Relaxed crystal structures

Ba3CeTe7 (Imm2), relaxed in r2SCAN+rVV10:
{"group": "Imm2", "cell": {"a": 6.229, "b": 13.203, "c": 10.123}, "sites": [["Ba", "2a", 0, 0, 0], ["Ba", "4d", 0, 0.2608, 0.2869], ["Ce", "2b", 0, 0.5, 0.9039], ["Te", "2a", 0, 0, 0.3504], ["Te", "4c", 0.2778, 0, 0.6921], ["Te", "4d", 0, 0.2652, 0.9423], ["Te", "4d", 0, 0.3958, 0.6121]]}

BaMg2Te3 (Cmcm), relaxed in r2SCAN+rVV10:
{"group": "Cmcm", "cell": {"a": 4.522, "b": 15.103, "c": 11.122}, "sites": [["Ba", "4c", 0, 0.7554, 0.25], ["Mg", "4a", 0, 0, 0], ["Mg", "4c", 0, 0.4728, 0.25], ["Te", "8f", 0, 0.3669, 0.0512], ["Te", "4c", 0, 0.0772, 0.25]]}

BaMg3Te4 (Ama2), relaxed in r2SCAN+rVV10:
{"group": "Ama2", "cell": {"a": 12.332, "b": 12.269, "c": 7.486}, "sites": [["Ba", "4a", 0, 0, 0], ["Mg", "4b", 0.25, 0.1468, 0.4234], ["Mg", "8c", 0.1215, 0.2794, 0.8885], ["Te", "8c", 0.0812, 0.2577, 0.2532], ["Te", "4b", 0.25, 0.0992, 0.7853], ["Te", "4b", 0.25, 0.9441, 0.2511]]}

BaBe3Te4 (Ama2), relaxed in r2SCAN+rVV10:
{"group": "Ama2", "cell": {"a": 11.105, "b": 11.795, "c": 6.766}, "sites": [["Ba", "4a", 0, 0, 0], ["Be", "4b", 0.25, 0.1397, 0.405], ["Be", "8c", 0.1177, 0.2773, 0.8923], ["Te", "8c", 0.0846, 0.248, 0.2535], ["Te", "4b", 0.25, 0.1247, 0.7628], ["Te", "4b", 0.25, 0.9378, 0.2959]]}

BaMg3Te4 (I-42m), relaxed in r2SCAN+rVV10:
{"group": "I-42m", "cell": {"a": 7.633, "c": 9.227}, "sites": [["Ba", "2a", 0, 0, 0], ["Mg", "2b", 0, 0, 0.5], ["Mg", "4d", 0, 0.5, 0.25], ["Te", "8i", 0.2114, 0.2114, 0.3339]]}
